Relaxed surfaces of TaVO5 (Pnma)

Miller indices refer to the conventional cell with roughly a = 11.9 Å, b = 5.5 Å, c = 6.9 Å. A slab's termination, or an adsorbate's site, needn't be the most stable one. Unless it was free, the lattice is the bulk crystal's, which may come from another functional.

A (100) slab (20 O, 4 Ta and 4 V atoms), relaxed in r2SCAN+rVV10:
28
Lattice="5.5406 0 0 0 6.955 0 0 0 27.8648" pbc="T T F"
O 1.385 0.06 7.597
V 1.385 6.599 9.111
O 2.831 5.666 9.479
O 5.48 5.666 9.479
O 1.385 1.091 10.139
Ta 4.155 4.786 10.558
O 2.819 3.412 10.847
O 5.492 3.412 10.847
Ta 1.385 2.389 11.517
O 4.155 5.761 12.131
O 0 1.224 12.57
O 2.77 1.224 12.57
V 4.155 0.383 12.996
O 1.385 3.529 13.216
O 4.155 0.051 14.649
V 1.385 3.86 14.869
O 0 4.702 15.295
O 2.77 4.702 15.295
O 1.385 2.284 15.733
Ta 4.155 5.867 16.348
O 0.049 6.889 17.018
O 2.721 6.889 17.018
Ta 1.385 1.309 17.307
O 4.155 4.569 17.726
O 0.06 2.189 18.386
O 2.71 2.189 18.386
V 4.155 3.122 18.754
O 4.155 3.537 20.268

A (100) slab with CO added as an adsorbate (1 C, 41 O, 8 Ta and 8 V atoms), relaxed in r2SCAN+rVV10 with the first 28 atoms held:
58
Lattice="5.5406 6.955 0 -5.5406 6.955 0 0 0 27.8648" pbc="T T F"
O -4.155 7.015 6.347
O 1.385 7.015 6.347
V -4.155 6.599 7.861
V 1.385 6.599 7.861
O -2.71 5.666 8.229
O -0.06 5.666 8.229
O 2.831 5.666 8.229
O -0.06 12.621 8.229
O -4.155 8.046 8.889
O 1.385 8.046 8.889
Ta -1.385 4.786 9.308
Ta -1.385 11.741 9.308
O -0.049 3.412 9.597
O -2.721 10.367 9.597
O -0.049 10.367 9.597
O 2.819 10.367 9.597
Ta 1.385 2.389 10.267
Ta 1.385 9.344 10.267
O -1.385 5.761 10.881
O 4.155 5.761 10.881
O 0 1.224 11.32
O -2.77 8.179 11.32
O 0 8.179 11.32
O 2.77 8.179 11.32
V -1.385 7.338 11.746
V 4.155 7.338 11.746
O 1.385 3.529 11.966
O 1.385 10.484 11.966
O -1.366 6.985 13.39
O 4.137 6.987 13.395
V 1.457 3.816 13.635
V 1.457 10.806 13.618
O -2.619 4.575 14.005
O 2.912 4.576 14.025
O 0.143 4.75 14.123
O 0.156 11.749 14.1
O 1.395 2.269 14.509
O 1.37 9.216 14.456
Ta -1.346 5.849 15.076
Ta 4.168 5.849 15.085
O -2.894 6.789 15.63
O 2.631 6.74 15.735
O -0.033 6.993 15.793
O 5.471 7.034 15.772
Ta 1.438 8.238 16.025
Ta -4.109 8.219 16.104
O -1.359 4.627 16.527
O -1.225 11.541 16.497
O 2.928 9.059 16.934
O -2.594 9.085 16.963
O 0.255 2.35 17.199
O 0.287 9.188 17.235
V -1.296 3.13 17.475
V -1.235 10.059 17.475
C -4.068 6.86 18.16
O -1.468 3.462 19.005
O -4.043 6.177 19.047
O -1.388 10.428 18.997

A (100) slab with CO added as an adsorbate (1 C, 41 O, 8 Ta and 8 V atoms), relaxed in r2SCAN+rVV10 with the first 28 atoms held:
58
Lattice="5.5406 6.955 0 -5.5406 6.955 0 0 0 27.8648" pbc="T T F"
O -4.155 7.015 6.347
O 1.385 7.015 6.347
V -4.155 6.599 7.861
V 1.385 6.599 7.861
O -2.71 5.666 8.229
O -0.06 5.666 8.229
O 2.831 5.666 8.229
O -0.06 12.621 8.229
O -4.155 8.046 8.889
O 1.385 8.046 8.889
Ta -1.385 4.786 9.308
Ta -1.385 11.741 9.308
O -0.049 3.412 9.597
O -2.721 10.367 9.597
O -0.049 10.367 9.597
O 2.819 10.367 9.597
Ta 1.385 2.389 10.267
Ta 1.385 9.344 10.267
O -1.385 5.761 10.881
O 4.155 5.761 10.881
O 0 1.224 11.32
O -2.77 8.179 11.32
O 0 8.179 11.32
O 2.77 8.179 11.32
V -1.385 7.338 11.746
V 4.155 7.338 11.746
O 1.385 3.529 11.966
O 1.385 10.484 11.966
O -1.406 7.001 13.395
O 4.176 7 13.395
V 1.385 3.858 13.618
V 1.385 10.78 13.635
O 0 4.698 14.048
O 2.77 4.698 14.049
O -2.77 4.678 14.069
O -0.001 11.633 14.069
O 1.384 2.277 14.477
O 1.385 9.246 14.531
Ta -1.399 5.865 15.084
Ta 4.169 5.865 15.084
O 0.025 6.935 15.711
O 2.746 6.935 15.711
O -2.826 6.88 15.777
O 0.056 13.835 15.777
Ta 1.385 8.246 16.131
Ta -4.156 8.259 16.051
O -1.316 4.618 16.512
O -1.454 11.573 16.513
O 0.065 2.187 17.135
O -2.835 9.143 17.134
O 0.04 9.22 17.133
O 2.73 9.22 17.133
V -1.353 3.157 17.514
V -1.418 10.112 17.514
C 1.394 6.877 18.184
O -1.341 3.551 19.039
O -1.431 10.506 19.039
O 1.406 6.2 19.076

A (100) slab (40 O, 8 Ta and 8 V atoms), relaxed in HSE06+D4 with the first 28 atoms held:
56
Lattice="5.5406 6.955 0 -5.5406 6.955 0 0 0 27.8648" pbc="T T F"
O -4.155 7.015 6.347
O 1.385 7.015 6.347
V -4.155 6.599 7.861
V 1.385 6.599 7.861
O -2.71 5.666 8.229
O -0.06 5.666 8.229
O 2.831 5.666 8.229
O -0.06 12.621 8.229
O -4.155 8.046 8.889
O 1.385 8.046 8.889
Ta -1.385 4.786 9.308
Ta -1.385 11.741 9.308
O -0.049 3.412 9.597
O -2.721 10.367 9.597
O -0.049 10.367 9.597
O 2.819 10.367 9.597
Ta 1.385 2.389 10.267
Ta 1.385 9.344 10.267
O -1.385 5.761 10.881
O 4.155 5.761 10.881
O 0 1.224 11.32
O -2.77 8.179 11.32
O 0 8.179 11.32
O 2.77 8.179 11.32
V -1.385 7.338 11.746
V 4.155 7.338 11.746
O 1.385 3.529 11.966
O 1.385 10.484 11.966
O -1.385 6.994 13.377
O 4.155 6.994 13.377
V 1.385 3.867 13.603
V 1.385 10.822 13.603
O -2.781 4.697 14.029
O 0.011 4.697 14.029
O 2.76 4.697 14.029
O 0.011 11.652 14.029
O 1.385 2.3 14.475
O 1.385 9.255 14.475
Ta -1.385 5.862 15.081
Ta 4.155 5.862 15.081
O -2.817 6.888 15.735
O 0.046 6.888 15.735
O 2.724 6.888 15.735
O 0.046 13.843 15.735
Ta -4.155 8.261 16.026
Ta 1.385 8.261 16.026
O -1.385 4.558 16.446
O -1.385 11.513 16.446
O 0.056 2.184 17.096
O -2.826 9.139 17.096
O 0.056 9.139 17.096
O 2.714 9.139 17.096
V -1.385 3.109 17.461
V -1.385 10.064 17.461
O -1.385 3.515 18.96
O -1.385 10.47 18.96

A (100) slab with CO added as an adsorbate (1 C, 41 O, 8 Ta and 8 V atoms), relaxed in HSE06+D4 with the first 28 atoms held:
58
Lattice="5.5406 6.955 0 -5.5406 6.955 0 0 0 27.8648" pbc="T T F"
O -4.155 7.015 6.347
O 1.385 7.015 6.347
V -4.155 6.599 7.861
V 1.385 6.599 7.861
O -2.71 5.666 8.229
O -0.06 5.666 8.229
O 2.831 5.666 8.229
O -0.06 12.621 8.229
O -4.155 8.046 8.889
O 1.385 8.046 8.889
Ta -1.385 4.786 9.308
Ta -1.385 11.741 9.308
O -0.049 3.412 9.597
O -2.721 10.367 9.597
O -0.049 10.367 9.597
O 2.819 10.367 9.597
Ta 1.385 2.389 10.267
Ta 1.385 9.344 10.267
O -1.385 5.761 10.881
O 4.155 5.761 10.881
O 0 1.224 11.32
O -2.77 8.179 11.32
O 0 8.179 11.32
O 2.77 8.179 11.32
V -1.385 7.338 11.746
V 4.155 7.338 11.746
O 1.385 3.529 11.966
O 1.385 10.484 11.966
O -1.366 6.99 13.373
O 4.139 6.99 13.373
V 1.385 3.833 13.618
V 1.385 10.821 13.602
O -2.783 4.699 14.028
O 0.009 4.674 14.05
O 2.758 4.677 14.047
O 0.009 11.649 14.03
O 1.388 2.303 14.522
O 1.389 9.252 14.474
Ta -1.371 5.859 15.069
Ta 4.145 5.86 15.069
O -5.513 6.922 15.689
O -2.792 6.928 15.689
O 0.055 6.878 15.746
O 2.719 6.884 15.739
Ta 1.385 8.258 16.024
Ta -4.154 8.241 16.095
O -1.449 4.599 16.476
O -1.334 11.557 16.478
O 0.031 2.249 17.09
O 0.054 9.139 17.092
O 2.704 9.136 17.106
O -2.813 9.208 17.1
V -1.415 3.138 17.47
V -1.361 10.096 17.47
C -4.157 6.877 18.193
O -1.417 3.53 18.977
O -1.345 10.486 18.978
O -4.158 6.226 19.098
